Relaxed structures from a DFT study of the reaction O-H* + Hf(NEtMe)4 → O-Hf(NEtMe)3* + HNEtMe (first ligand exchange) on hydroxylated α-Al2O3(0001), with 15.3 bridging OH per nm²

They can include metastable forms and reference structures, such as a clean host or a free molecule. Learned potentials proposed many of the starting structures, and made any amorphous part.

A slab (Al49C12H53HfN4O84), relaxed in r2SCAN+rVV10 with the first 35 atoms held:
203
Lattice="12.5758 0 0 -6.2879 10.891 0 0 0 27.5" pbc="T T F"
Al 0.001 0 6
Al 8.085 1.556 6
Al 3.594 3.112 6
Al -0.897 4.668 6
Al 7.187 6.224 6
Al 2.696 7.78 6
Al -1.796 9.335 6
O 11.002 0.59 6.137
O 1.299 1.069 6.137
O 3.871 1.453 6.137
O 6.511 2.146 6.137
O 9.383 2.625 6.137
O -0.621 3.009 6.137
O 2.019 3.702 6.137
O 4.892 4.181 6.137
O 7.464 4.565 6.137
O -2.472 5.258 6.137
O 0.401 5.737 6.137
O 2.972 6.121 6.137
O 5.612 6.814 6.137
O -4.091 7.293 6.137
O -1.519 7.677 6.137
O 1.121 8.369 6.137
O 3.994 8.848 6.137
O 6.565 9.233 6.137
O -3.37 9.925 6.137
O -0.498 10.404 6.137
O 2.074 10.789 6.137
Al 5.391 1.038 7.002
Al 0.899 2.594 7.002
Al 8.984 4.149 7.002
Al 4.492 5.705 7.002
Al 0.001 7.261 7.002
Al -4.491 8.817 7.002
Al 3.594 10.373 7.002
Al 2.696 0.52 7.28
Al 10.78 2.075 7.28
Al 6.288 3.631 7.281
Al 1.797 5.187 7.283
Al -2.695 6.741 7.28
Al 5.39 8.299 7.282
Al 0.9 9.855 7.28
O 4.279 0.063 8.281
O 6.79 0.556 8.279
O 9.599 0.933 8.276
O -0.213 1.625 8.278
O 2.3 2.118 8.277
O 5.108 2.488 8.278
O 7.868 3.175 8.279
O 10.381 3.67 8.275
O 0.615 4.051 8.283
O 3.375 4.735 8.286
O 5.887 5.227 8.276
O 8.697 5.6 8.275
O -1.112 6.288 8.281
O 1.399 6.784 8.282
O 4.202 7.153 8.285
O 6.967 7.845 8.276
O -3.093 8.337 8.275
O -0.282 8.711 8.282
O 2.477 9.401 8.28
O 4.994 9.897 8.275
O -4.772 10.269 8.275
Al 0.006 0.003 9.149
Al 8.089 1.553 9.15
Al 7.182 6.221 9.146
Al -1.799 9.331 9.15
Al 3.597 3.108 9.153
Al -0.902 4.665 9.153
Al 2.693 7.782 9.154
Al 5.391 1.033 9.612
Al 0.899 2.6 9.614
Al 8.978 4.147 9.608
Al 4.479 5.707 9.619
Al -0.002 7.263 9.607
Al -4.495 8.821 9.608
Al 3.602 10.376 9.609
O 8.369 0.12 10.459
O 11.192 0.488 10.46
O 1.122 0.968 10.461
O 3.877 1.675 10.462
O 6.698 2.028 10.465
O 9.197 2.519 10.464
O -0.622 3.242 10.457
O 2.205 3.591 10.474
O 4.707 4.074 10.464
O 7.458 4.785 10.456
O -2.289 5.145 10.459
O 0.216 5.66 10.494
O 2.952 6.341 10.496
O 5.789 6.704 10.467
O 8.286 7.184 10.451
O -1.529 7.887 10.461
O 1.314 8.249 10.481
O 3.818 8.742 10.453
O 6.572 9.462 10.458
O -3.179 9.812 10.461
O -0.676 10.285 10.471
Al 2.708 0.516 11.384
Al 10.784 2.082 11.386
Al 6.293 3.623 11.381
Al 1.785 5.173 11.427
Al -2.731 6.726 11.366
Al 5.405 8.309 11.403
Al 0.918 9.851 11.38
Al -0.009 0.033 11.716
Al 8.067 1.571 11.722
Al 3.576 3.145 11.724
Al -0.909 4.694 11.729
Al 7.143 6.244 11.716
Al 2.737 7.803 11.723
Al -1.803 9.339 11.718
O 6.935 0.426 12.587
H 4.841 0.59 12.625
O 9.609 1.106 12.575
O -0.41 1.561 12.611
O 2.466 1.999 12.606
H 0.332 2.191 12.629
O 5.113 2.653 12.568
O 7.659 3.089 12.629
O -2.056 3.569 12.594
H 8.412 3.705 12.648
O 0.62 4.273 12.575
O 3.178 4.688 12.616
O 6.033 5.099 12.593
H 3.921 5.318 12.602
O 8.676 5.758 12.557
O -1.396 6.197 12.645
O 4.248 7.343 12.562
O 6.782 7.773 12.622
O -2.965 8.225 12.574
H 7.543 8.378 12.632
O -0.248 8.807 12.556
O 2.297 9.332 12.611
O 5.145 9.798 12.575
H 3.042 9.958 12.637
O -4.759 10.448 12.569
O -2.198 10.861 12.624
H -0.794 6.95 12.651
H 0.817 7.329 12.682
O 1.606 6.768 12.815
H 7.279 0.14 13.436
H 2.867 1.716 13.431
H 6.424 4.825 13.426
H 5.469 9.505 13.43
H 9.77 1.379 13.478
H 5.305 2.886 13.476
H -1.706 3.321 13.453
H 0.78 4.506 13.537
H 8.86 6.008 13.461
H 4.22 7.545 13.513
H -2.678 7.985 13.457
H -0.03 8.863 13.518
H -4.616 10.718 13.475
H 4.467 5.394 14.684
H -0.745 10.876 14.691
H -0.609 2.581 14.782
H 1.709 2.779 14.949
H 5.69 6.625 14.909
H -1.361 7.102 14.994
H -1.768 8.819 15.027
H 4.513 9.935 15.029
H 2.966 3.985 15.113
N 1.02 4.765 15.2
H -1.034 5.104 15.241
N 0.295 8.358 15.237
H 1.632 9.947 15.2
C 4.765 6.215 15.337
Hf 1.675 6.768 15.292
H 5.908 8.869 15.342
N 3.706 7.214 15.409
C 1.978 3.701 15.479
C -1.114 8.055 15.47
C -0.298 10.787 15.682
C -0.759 3.047 15.76
C -0.3 4.506 15.794
C 5.019 9.331 15.786
C 0.734 9.663 15.765
H 6.471 0.846 15.927
H 10.756 2.994 16.019
H 5.005 5.809 16.333
C 4.065 8.281 16.345
H -1.106 10.634 16.4
H -0.217 2.436 16.484
H 2.055 3.462 16.548
H -1.396 7.976 16.528
H 5.358 10.004 16.577
H 3.153 8.785 16.676
H -0.328 4.857 16.839
H 1.049 9.582 16.816
H 3.029 5.297 17.277
H 4.501 7.834 17.252
N 1.522 6.773 17.363
H -0.033 8.065 17.825
C 2.405 5.817 18.007
C 0.676 7.421 18.341
H 1.842 5.045 18.56
H 3.094 6.286 18.722
H 0.072 6.67 18.884
H 2.057 9.008 18.892
C 1.416 8.271 19.38
H 2.041 7.667 20.038
H 0.698 8.803 20.008

A slab (Al49C12H53HfN4O84), relaxed in r2SCAN+rVV10 with the first 35 atoms held:
203
Lattice="12.5758 0 0 -6.2879 10.891 0 0 0 27.5" pbc="T T F"
Al 0.001 0 6
Al 8.085 1.556 6
Al 3.594 3.112 6
Al -0.897 4.668 6
Al 7.187 6.224 6
Al 2.696 7.78 6
Al -1.796 9.335 6
O 11.002 0.59 6.137
O 1.299 1.069 6.137
O 3.871 1.453 6.137
O 6.511 2.146 6.137
O 9.383 2.625 6.137
O -0.621 3.009 6.137
O 2.019 3.702 6.137
O 4.892 4.181 6.137
O 7.464 4.565 6.137
O -2.472 5.258 6.137
O 0.401 5.737 6.137
O 2.972 6.121 6.137
O 5.612 6.814 6.137
O -4.091 7.293 6.137
O -1.519 7.677 6.137
O 1.121 8.369 6.137
O 3.994 8.848 6.137
O 6.565 9.233 6.137
O -3.37 9.925 6.137
O -0.498 10.404 6.137
O 2.074 10.789 6.137
Al 5.391 1.038 7.002
Al 0.899 2.594 7.002
Al 8.984 4.149 7.002
Al 4.492 5.705 7.002
Al 0.001 7.261 7.002
Al -4.491 8.817 7.002
Al 3.594 10.373 7.002
Al 2.696 0.52 7.281
Al 10.781 2.075 7.28
Al 6.288 3.631 7.28
Al 1.797 5.187 7.282
Al -2.695 6.742 7.279
Al 5.391 8.299 7.282
Al 0.9 9.855 7.28
O 4.278 0.064 8.282
O 6.789 0.556 8.279
O 9.6 0.933 8.277
O -0.213 1.624 8.28
O 2.299 2.117 8.278
O 5.108 2.487 8.278
O 7.869 3.175 8.278
O 10.382 3.67 8.276
O 0.616 4.05 8.283
O 3.375 4.734 8.284
O 5.888 5.226 8.275
O 8.698 5.6 8.276
O -1.113 6.288 8.281
O 1.398 6.784 8.279
O 4.203 7.153 8.282
O 6.968 7.847 8.277
O -3.093 8.338 8.276
O -0.283 8.711 8.282
O 2.478 9.401 8.279
O 4.995 9.897 8.277
O -4.773 10.27 8.278
Al 8.089 1.553 9.149
Al 7.182 6.222 9.145
Al 2.693 7.781 9.15
Al 0.005 0.003 9.154
Al 3.597 3.109 9.153
Al -0.901 4.666 9.152
Al -1.8 9.331 9.151
Al 5.39 1.033 9.612
Al 0.9 2.598 9.614
Al 8.978 4.147 9.608
Al 4.482 5.708 9.617
Al -0.002 7.265 9.605
Al -4.496 8.822 9.61
Al 3.602 10.376 9.61
O 8.369 0.12 10.459
O 11.192 0.488 10.465
O 1.12 0.969 10.467
O 3.876 1.675 10.465
O 6.698 2.029 10.464
O 9.197 2.52 10.466
O -0.619 3.243 10.461
O 2.205 3.59 10.473
O 4.705 4.075 10.464
O 7.46 4.785 10.455
O -2.288 5.144 10.461
O 0.216 5.661 10.49
O 2.947 6.339 10.481
O 5.796 6.704 10.459
O 8.288 7.185 10.453
O -1.529 7.888 10.462
O 1.315 8.25 10.477
O 3.82 8.741 10.451
O 6.57 9.463 10.465
O -3.18 9.812 10.464
O -0.677 10.286 10.47
Al 2.707 0.516 11.388
Al 10.784 2.082 11.389
Al 6.292 3.624 11.379
Al 1.79 5.175 11.413
Al -2.73 6.727 11.366
Al 5.406 8.306 11.41
Al 0.918 9.851 11.379
Al -0.012 0.032 11.726
Al 8.066 1.571 11.722
Al 3.574 3.145 11.726
Al -0.91 4.696 11.726
Al 7.145 6.243 11.714
Al 2.74 7.803 11.715
Al -1.801 9.34 11.72
O 4.252 7.325 12.527
O 6.929 0.428 12.582
H 4.844 0.588 12.628
O 9.606 1.107 12.573
O -0.415 1.559 12.627
O 2.465 1.999 12.611
O 5.113 2.655 12.568
O 7.657 3.089 12.629
O -2.044 3.566 12.603
O 0.625 4.28 12.575
O 3.174 4.688 12.617
O 6.033 5.1 12.59
H 3.921 5.313 12.603
O 8.678 5.756 12.557
O -1.391 6.201 12.641
H -0.791 6.956 12.638
O 6.781 7.77 12.625
O -2.961 8.225 12.58
H 7.541 8.376 12.639
O -0.245 8.807 12.552
O 2.301 9.33 12.61
O 5.134 9.801 12.583
H 3.048 9.954 12.631
O -4.76 10.447 12.573
O -2.197 10.862 12.628
H 0.33 2.183 12.651
H 8.409 3.706 12.652
H 0.82 7.333 12.675
O 1.608 6.772 12.807
H 7.261 0.148 13.438
H 2.871 1.711 13.433
H -1.653 3.299 13.439
H 6.424 4.821 13.421
H 9.766 1.378 13.477
H 5.308 2.892 13.474
H 0.799 4.566 13.507
H 8.859 6.01 13.461
H 4.212 7.341 13.505
H -2.666 7.98 13.458
H -0.004 8.861 13.513
H 5.419 9.51 13.452
H -4.613 10.712 13.481
H 5.516 0.012 14.779
H 1.551 2.839 14.88
H 4.498 5.139 14.875
H -1.075 5.129 15.024
H 5.758 6.365 14.96
H -1.244 7.11 15.01
H 1.646 10.045 15.008
H 2.893 3.939 15.144
H 5.238 8.592 15.067
H -1.695 8.81 15.059
H -0.573 3.455 15.162
N 0.987 4.834 15.234
N 0.389 8.405 15.188
Hf 1.734 6.788 15.28
N 3.805 7.083 15.256
C 4.809 6.039 15.409
H 3.605 9.158 15.397
C 1.879 3.705 15.473
C -1.003 8.068 15.481
C -0.39 4.467 15.563
C 4.333 8.383 15.665
C 0.837 9.722 15.677
C -0.239 10.804 15.727
H 6.515 0.873 15.959
H 1.917 3.401 16.527
H 5.006 5.772 16.456
H -1.244 7.98 16.548
H -0.974 10.598 16.507
H 1.292 9.646 16.675
C -0.732 4.469 17.05
C 4.708 8.519 17.137
H -1.766 4.149 17.203
H 2.962 5.313 17.257
H 5.065 9.531 17.341
N 1.636 6.954 17.353
H 5.507 7.827 17.409
H -0.61 5.468 17.469
H -0.087 3.789 17.609
H 0.123 8.301 17.817
H 3.844 8.319 17.767
C 2.443 5.932 17.995
C 0.829 7.652 18.331
H 1.824 5.253 18.603
H 3.226 6.341 18.649
H 2.14 9.314 18.842
H 0.222 6.925 18.903
C 1.599 8.507 19.34
H 2.32 7.92 19.911
H 0.904 8.955 20.054

A slab (Al49C12H53HfN4O84), relaxed in r2SCAN+rVV10 with the first 35 atoms held:
203
Lattice="12.5758 0 0 -6.2879 10.891 0 0 0 27.5" pbc="T T F"
Al 0.001 0 6
Al 8.085 1.556 6
Al 3.594 3.112 6
Al -0.897 4.668 6
Al 7.187 6.224 6
Al 2.696 7.78 6
Al -1.796 9.335 6
O 11.002 0.59 6.137
O 1.299 1.069 6.137
O 3.871 1.453 6.137
O 6.511 2.146 6.137
O 9.383 2.625 6.137
O -0.621 3.009 6.137
O 2.019 3.702 6.137
O 4.892 4.181 6.137
O 7.464 4.565 6.137
O -2.472 5.258 6.137
O 0.401 5.737 6.137
O 2.972 6.121 6.137
O 5.612 6.814 6.137
O -4.091 7.293 6.137
O -1.519 7.677 6.137
O 1.121 8.369 6.137
O 3.994 8.848 6.137
O 6.565 9.233 6.137
O -3.37 9.925 6.137
O -0.498 10.404 6.137
O 2.074 10.789 6.137
Al 5.391 1.038 7.002
Al 0.899 2.594 7.002
Al 8.984 4.149 7.002
Al 4.492 5.705 7.002
Al 0.001 7.261 7.002
Al -4.491 8.817 7.002
Al 3.594 10.373 7.002
Al 2.696 0.52 7.28
Al 10.78 2.075 7.28
Al 6.288 3.632 7.281
Al 1.797 5.187 7.284
Al -2.695 6.741 7.28
Al 5.39 8.298 7.282
Al 0.9 9.855 7.28
O 4.28 0.064 8.28
O 6.79 0.557 8.28
O 9.598 0.933 8.275
O -0.214 1.625 8.278
O 2.3 2.117 8.276
O 5.108 2.488 8.277
O 7.868 3.176 8.278
O 10.381 3.671 8.276
O 0.615 4.051 8.284
O 3.375 4.735 8.285
O 5.888 5.225 8.274
O 8.697 5.6 8.276
O -1.112 6.288 8.283
O 1.398 6.785 8.283
O 4.201 7.152 8.285
O 6.969 7.846 8.275
O -3.091 8.336 8.275
O -0.281 8.711 8.283
O 2.475 9.4 8.283
O 4.993 9.896 8.275
O -4.773 10.269 8.275
Al 0.005 0.002 9.15
Al 8.09 1.556 9.148
Al 3.597 3.109 9.15
Al 7.181 6.222 9.147
Al -1.798 9.331 9.145
Al -0.902 4.665 9.154
Al 2.692 7.78 9.159
Al 5.393 1.034 9.61
Al 0.898 2.599 9.612
Al 8.977 4.151 9.61
Al 4.481 5.709 9.619
Al -0.002 7.262 9.612
Al -4.496 8.82 9.607
Al 3.601 10.373 9.609
O 8.368 0.123 10.458
O 11.19 0.49 10.458
O 1.12 0.968 10.459
O 3.879 1.673 10.459
O 6.697 2.032 10.465
O 9.195 2.52 10.462
O -0.621 3.244 10.459
O 2.206 3.589 10.471
O 4.706 4.076 10.466
O 7.459 4.785 10.461
O -2.288 5.149 10.459
O 0.217 5.659 10.498
O 2.942 6.335 10.489
O 5.798 6.703 10.455
O 8.29 7.185 10.452
O -1.526 7.89 10.467
O 1.305 8.243 10.496
O 3.814 8.736 10.451
O 6.57 9.463 10.457
O -3.179 9.816 10.455
O -0.674 10.285 10.472
Al 2.707 0.515 11.381
Al 10.782 2.084 11.384
Al 6.292 3.629 11.385
Al 1.79 5.168 11.42
Al -2.729 6.728 11.376
Al 5.405 8.306 11.406
Al 0.922 9.853 11.374
Al -0.011 0.033 11.717
Al 8.063 1.576 11.72
Al 3.579 3.137 11.718
Al -0.912 4.701 11.73
Al 7.143 6.248 11.718
Al 2.739 7.791 11.735
Al -1.812 9.34 11.707
O 4.264 7.332 12.522
O 6.924 0.429 12.585
H 4.841 0.581 12.643
O 9.603 1.11 12.573
O -0.413 1.563 12.612
O 2.464 1.992 12.587
H 0.329 2.193 12.621
O 5.114 2.655 12.568
O 7.656 3.092 12.63
O 10.511 3.573 12.579
H 8.407 3.711 12.647
O 0.621 4.278 12.575
O 3.178 4.676 12.62
O 6.027 5.111 12.603
H 3.93 5.294 12.605
O 8.673 5.761 12.563
O 6.782 7.779 12.619
O -2.971 8.232 12.566
H 7.543 8.384 12.627
O -0.261 8.804 12.583
O 2.304 9.342 12.589
O 5.131 9.81 12.565
H 3.054 9.964 12.592
O -4.76 10.446 12.563
O -2.198 10.854 12.63
O -1.401 6.194 12.653
H -0.794 6.939 12.713
H 0.855 7.314 12.838
O 1.655 6.76 12.868
H 7.253 0.176 13.449
H 2.838 1.712 13.425
H 6.414 4.842 13.44
H 5.398 9.512 13.436
H 9.768 1.373 13.478
H 5.307 2.889 13.476
H -1.75 3.344 13.456
H 0.795 4.495 13.527
H 8.855 6.019 13.466
H 4.302 7.226 13.501
H -2.715 8.024 13.466
H -0.163 9.058 13.506
H -4.603 10.688 13.475
H 1.66 9.67 14.725
H -0.793 2.604 14.771
H 1.33 2.556 14.802
H 2.791 3.514 14.799
H 4.626 4.55 14.797
H 3.609 9.155 14.795
H -2.02 7.235 15.041
H 5.306 8.725 15.07
H -0.927 5.183 15.209
H 0.011 10.111 15.207
C 1.847 3.369 15.319
N 1.084 4.608 15.255
H 5.993 6.626 15.336
N 3.965 7.118 15.251
H -2.012 9.005 15.259
Hf 1.924 6.531 15.36
C 4.271 8.535 15.401
C 0.893 9.505 15.482
N 0.571 8.092 15.58
C -0.919 3.102 15.736
C -0.293 4.496 15.784
C 4.853 4.866 15.818
C -1.92 8.043 15.773
C 5.058 6.366 15.861
H 10.59 3.182 15.961
H 5.751 4.343 16.157
H 2.061 3.027 16.341
H 4.229 8.881 16.445
H 1.248 9.918 16.441
H -0.476 2.439 16.482
H 4.031 4.561 16.467
C -0.572 7.906 16.474
H -2.746 7.967 16.484
H -0.334 4.827 16.831
H 5.196 6.68 16.91
H -0.509 6.92 16.939
H -0.512 8.631 17.301
N 2.022 6.307 17.42
H 2.534 8.35 17.479
H 1.686 4.286 17.717
C 2.373 7.508 18.155
C 1.93 5.168 18.307
H 3.298 7.378 18.741
H 2.913 4.966 18.775
H 1.588 7.822 18.857
H -0.088 5.546 19.028
C 0.897 5.295 19.43
H 0.814 4.35 19.971
H 1.168 6.063 20.155

A slab (Al49C12H53HfN4O84), relaxed in r2SCAN+rVV10 with the first 35 atoms held:
203
Lattice="12.5758 0 0 -6.2879 10.891 0 0 0 27.5" pbc="T T F"
Al 0.001 0 6
Al 8.085 1.556 6
Al 3.594 3.112 6
Al -0.897 4.668 6
Al 7.187 6.224 6
Al 2.696 7.78 6
Al -1.796 9.335 6
O 11.002 0.59 6.137
O 1.299 1.069 6.137
O 3.871 1.453 6.137
O 6.511 2.146 6.137
O 9.383 2.625 6.137
O -0.621 3.009 6.137
O 2.019 3.702 6.137
O 4.892 4.181 6.137
O 7.464 4.565 6.137
O -2.472 5.258 6.137
O 0.401 5.737 6.137
O 2.972 6.121 6.137
O 5.612 6.814 6.137
O -4.091 7.293 6.137
O -1.519 7.677 6.137
O 1.121 8.369 6.137
O 3.994 8.848 6.137
O 6.565 9.233 6.137
O -3.37 9.925 6.137
O -0.498 10.404 6.137
O 2.074 10.788 6.137
Al 5.39 1.038 7.002
Al 0.899 2.594 7.002
Al 8.984 4.149 7.002
Al 4.492 5.705 7.002
Al 0.001 7.261 7.002
Al -4.49 8.817 7.002
Al 3.594 10.373 7.002
Al 2.696 0.519 7.281
Al 10.78 2.075 7.281
Al 6.289 3.631 7.281
Al 1.797 5.187 7.281
Al -2.694 6.742 7.281
Al 5.39 8.298 7.281
Al 0.899 9.854 7.281
O 4.275 0.066 8.28
O 6.789 0.559 8.278
O 9.598 0.933 8.279
O -0.216 1.621 8.281
O 2.298 2.115 8.278
O 5.106 2.489 8.279
O 7.869 3.177 8.281
O 10.382 3.671 8.279
O 0.615 4.045 8.279
O 3.377 4.733 8.28
O 5.89 5.227 8.277
O 8.699 5.6 8.279
O -1.114 6.288 8.28
O 1.399 6.783 8.278
O 4.207 7.156 8.28
O 6.97 7.845 8.279
O -3.092 8.338 8.278
O -0.283 8.712 8.277
O 2.48 9.401 8.279
O 4.992 9.895 8.278
O -4.774 10.269 8.278
Al 0.002 -0.001 9.15
Al 8.086 1.554 9.152
Al 3.594 3.112 9.151
Al -0.895 4.667 9.15
Al 7.186 6.222 9.15
Al 2.695 7.779 9.152
Al -1.794 9.334 9.151
Al 5.387 1.038 9.61
Al 0.897 2.597 9.613
Al 8.98 4.149 9.611
Al 4.486 5.707 9.612
Al 0.001 7.261 9.612
Al -4.492 8.818 9.61
Al 3.591 10.373 9.61
O 8.362 0.119 10.465
O 11.186 0.478 10.469
O 1.113 0.966 10.467
O 3.87 1.676 10.464
O 6.694 2.034 10.467
O 9.196 2.52 10.468
O -0.624 3.232 10.464
O 2.203 3.59 10.469
O 4.707 4.076 10.465
O 7.462 4.787 10.465
O -2.289 5.145 10.468
O 0.214 5.631 10.467
O 2.966 6.344 10.465
O 5.799 6.7 10.465
O 8.297 7.187 10.464
O -1.519 7.899 10.461
O 1.307 8.262 10.462
O 3.806 8.744 10.466
O 6.566 9.457 10.461
O -3.187 9.812 10.469
O -0.687 10.298 10.462
Al 2.696 0.516 11.385
Al 10.781 2.073 11.387
Al 6.289 3.628 11.386
Al 1.797 5.189 11.407
Al -2.695 6.742 11.378
Al 5.392 8.298 11.381
Al 0.893 9.848 11.386
Al 12.556 0.021 11.72
Al 8.062 1.573 11.723
Al 3.571 3.131 11.719
Al -0.92 4.688 11.719
Al 7.165 6.243 11.721
Al 2.672 7.794 11.724
Al -1.813 9.353 11.724
O 4.223 7.321 12.549
O 6.93 0.442 12.591
H 4.827 0.6 12.63
O 9.603 1.097 12.572
O -0.423 1.541 12.631
O 2.45 1.998 12.614
O 5.112 2.656 12.572
O 7.662 3.094 12.632
O -2.042 3.556 12.615
O 0.617 4.209 12.567
O 3.174 4.649 12.623
O 6.045 5.109 12.618
H 3.913 5.28 12.633
O 8.708 5.767 12.568
O -1.315 6.219 12.622
O 1.541 6.677 12.604
H -0.561 6.835 12.616
O 6.766 7.764 12.629
O -2.944 8.218 12.603
O -0.273 8.89 12.575
O 2.279 9.322 12.635
O 5.148 9.776 12.602
H 3.022 9.95 12.615
O -4.768 10.436 12.572
O -2.218 10.879 12.625
H 0.329 2.158 12.653
H 8.417 3.707 12.653
H 7.52 8.377 12.653
H 7.27 0.145 13.437
H 2.862 1.708 13.432
H -1.63 3.268 13.434
H 6.464 4.815 13.431
H -2.532 7.915 13.417
H 5.555 9.47 13.417
H 9.761 1.378 13.473
H 5.268 2.943 13.472
H 0.786 4.478 13.47
H 8.866 6.043 13.471
H 1.811 6.537 13.524
H 4.411 7.498 13.469
H -0.083 9.126 13.49
H -4.615 10.722 13.473
H 3.512 9.565 14.639
H 5.493 0.396 14.837
H 3.959 5.684 14.83
H -0.336 5.786 14.825
H -1.943 9.271 14.808
H 1.903 4.588 14.994
H 8.017 0.699 15.223
H -1.2 7.776 15.406
H 10.43 0.104 15.456
H 4.212 7.258 15.617
C -1.328 8.843 15.611
H 5.017 9.459 15.564
C 4.009 9.905 15.556
C 3.655 6.319 15.673
N 2.211 6.548 15.672
N -0.042 9.529 15.7
C 6.001 0.077 15.758
C 1.544 5.26 15.792
C 0.029 5.36 15.765
H 7.002 1.978 15.882
H -0.421 4.371 15.879
C 7.247 0.918 15.97
Hf 1.593 8.43 16.354
H -1.906 8.941 16.543
H 5.29 0.289 16.577
H 3.982 5.811 16.597
H -0.332 5.979 16.592
H 1.857 4.769 16.732
N 3.228 9.558 16.724
H 7.693 0.741 16.951
H 5.865 9.631 17.68
H 10.182 0.289 17.869
C 3.753 10.09 17.966
N 0.989 8.052 18.242
H 2.627 6.779 18.437
H -0.509 9.505 18.392
C 5.069 9.453 18.404
H 4.948 8.373 18.517
H 0.578 5.352 18.723
H 3.001 9.936 18.746
C 1.78 7.126 19.042
C -0.051 8.72 18.997
H -0.851 8.039 19.316
H 5.396 9.865 19.361
C 1.011 5.91 19.554
H 2.216 7.663 19.901
H 0.358 9.191 19.904
H 1.68 5.244 20.104
H 0.204 6.199 20.228

A slab (Al49C9H44HfN3O84), relaxed in r2SCAN+rVV10 with the first 35 atoms held:
190
Lattice="12.5758 0 0 -6.2879 10.891 0 0 0 27.5" pbc="T T F"
Al 0.001 0 6
Al 8.085 1.556 6
Al 3.594 3.112 6
Al -0.897 4.668 6
Al 7.187 6.224 6
Al 2.696 7.78 6
Al -1.796 9.335 6
O 11.002 0.59 6.137
O 1.299 1.069 6.137
O 3.871 1.453 6.137
O 6.511 2.146 6.137
O 9.383 2.625 6.137
O -0.621 3.009 6.137
O 2.019 3.702 6.137
O 4.892 4.181 6.137
O 7.464 4.565 6.137
O -2.472 5.258 6.137
O 0.401 5.737 6.137
O 2.972 6.121 6.137
O 5.612 6.814 6.137
O -4.091 7.293 6.137
O -1.519 7.677 6.137
O 1.121 8.369 6.137
O 3.994 8.848 6.137
O 6.565 9.233 6.137
O -3.37 9.925 6.137
O -0.498 10.404 6.137
O 2.074 10.789 6.137
Al 5.391 1.038 7.002
Al 0.899 2.594 7.002
Al 8.984 4.149 7.002
Al 4.492 5.705 7.002
Al 0.001 7.261 7.002
Al -4.491 8.817 7.002
Al 3.594 10.373 7.002
Al 2.694 0.517 7.281
Al 10.779 2.073 7.282
Al 6.291 3.63 7.279
Al 1.797 5.19 7.281
Al -2.694 6.744 7.28
Al 5.39 8.298 7.281
Al 0.9 9.854 7.281
O 4.27 0.071 8.282
O 6.786 0.56 8.276
O 9.598 0.932 8.277
O -0.216 1.623 8.284
O 2.295 2.119 8.288
O 5.104 2.49 8.283
O 7.872 3.173 8.279
O 10.388 3.666 8.282
O 0.615 4.043 8.285
O 3.377 4.731 8.278
O 5.892 5.222 8.276
O 8.705 5.598 8.276
O -1.115 6.29 8.278
O 1.399 6.783 8.278
O 4.21 7.154 8.276
O 6.973 7.842 8.279
O -3.094 8.341 8.275
O -0.286 8.716 8.275
O 2.478 9.4 8.28
O 4.992 9.891 8.276
O -4.778 10.27 8.28
Al 3.595 3.117 9.145
Al 7.195 6.218 9.148
Al -1.799 9.336 9.15
Al 8.088 1.55 9.15
Al -0.898 4.67 9.151
Al 2.699 7.782 9.166
Al 6.284 10.887 9.151
Al 5.383 1.041 9.612
Al 0.899 2.592 9.611
Al 8.989 4.143 9.612
Al 4.501 5.712 9.601
Al -0.007 7.274 9.608
Al -4.498 8.812 9.612
Al 3.586 10.358 9.616
O 2.978 6.338 10.44
O 8.356 0.119 10.461
O 11.181 0.468 10.463
O 1.103 0.963 10.476
O 3.85 1.687 10.473
O 6.694 2.034 10.464
O 9.204 2.515 10.47
O -0.599 3.223 10.495
O 2.196 3.617 10.493
O 4.702 4.079 10.471
O 7.473 4.782 10.453
O -2.276 5.131 10.468
O 0.207 5.629 10.456
O 5.809 6.694 10.457
O 8.31 7.182 10.462
O -1.529 7.905 10.45
O 1.301 8.255 10.462
O 3.797 8.732 10.47
O 6.555 9.442 10.465
O -3.197 9.816 10.466
O -0.695 10.307 10.459
Al 1.793 5.264 11.333
Al 2.678 0.515 11.388
Al 10.783 2.058 11.393
Al 6.305 3.627 11.381
Al -2.676 6.737 11.386
Al 5.373 8.266 11.407
Al 0.895 9.85 11.384
Al 8.064 1.569 11.725
Al 3.59 3.136 11.708
Al -0.897 4.676 11.729
Al 7.186 6.242 11.712
Al -1.83 9.367 11.719
Al 6.24 10.85 11.718
Al 2.64 7.769 11.774
O 4.219 7.295 12.534
O -0.286 8.891 12.531
O 4.037 0.009 12.618
O 6.928 0.446 12.603
O 9.603 1.098 12.568
O -0.459 1.461 12.649
O 2.363 2.08 12.599
O 5.109 2.644 12.561
O 7.663 3.092 12.625
O -2.002 3.542 12.62
O 6.055 5.103 12.571
H 3.984 5.288 12.606
O 8.724 5.758 12.563
O -1.296 6.206 12.599
O 1.598 6.607 12.64
H -0.539 6.815 12.646
O 6.771 7.749 12.626
O -2.937 8.22 12.611
O 2.257 9.319 12.634
O 5.108 9.743 12.595
H 3.026 9.914 12.643
O -4.775 10.45 12.564
H 4.791 0.622 12.654
H 0.39 1.908 12.724
H 1.068 3.423 12.729
H 8.409 3.715 12.654
O 0.686 4.316 12.684
O 3.235 4.66 12.678
H 7.521 8.364 12.653
H 7.296 0.154 13.441
H 6.424 4.842 13.417
H -2.547 7.938 13.443
H 9.77 1.324 13.482
H 2.634 1.897 13.505
H 5.298 2.834 13.48
H -1.644 3.265 13.467
H 8.891 6 13.475
H 4.28 7.315 13.495
H -0.123 9.069 13.455
H 5.387 9.466 13.47
H -4.581 10.592 13.49
Hf 1.826 5.487 14.379
H 4.885 4.838 14.681
H 0.946 8.312 14.799
H -0.304 3.219 14.945
H 0.678 1.748 14.998
H -2.004 5.157 15.033
H -0.813 8.131 15.046
H 3.532 9.038 14.954
H 5.635 6.382 15.063
N 1.734 3.579 15.269
N 3.512 6.269 15.346
C 0.56 2.757 15.432
C 4.839 5.684 15.366
C 0.182 7.853 15.436
H 3.803 3.348 15.459
N 0.382 6.425 15.509
H 5.122 8.523 15.564
H 2.885 1.873 15.722
H -2.413 6.686 15.816
C 4.069 8.665 15.83
C 2.882 2.966 15.912
C -1.967 5.7 15.981
C 3.441 7.358 16.319
H 5.094 5.316 16.374
H 0.262 8.321 16.431
H 0.28 2.61 16.487
C -0.52 5.812 16.469
H 2.398 7.54 16.578
H 4.032 9.432 16.608
H -0.147 4.817 16.712
H -2.585 5.181 16.718
H 3.94 7.046 17.251
C 2.959 3.202 17.419
H -0.505 6.386 17.411
H 3.006 4.275 17.615
H 3.843 2.726 17.851
H 2.08 2.801 17.928
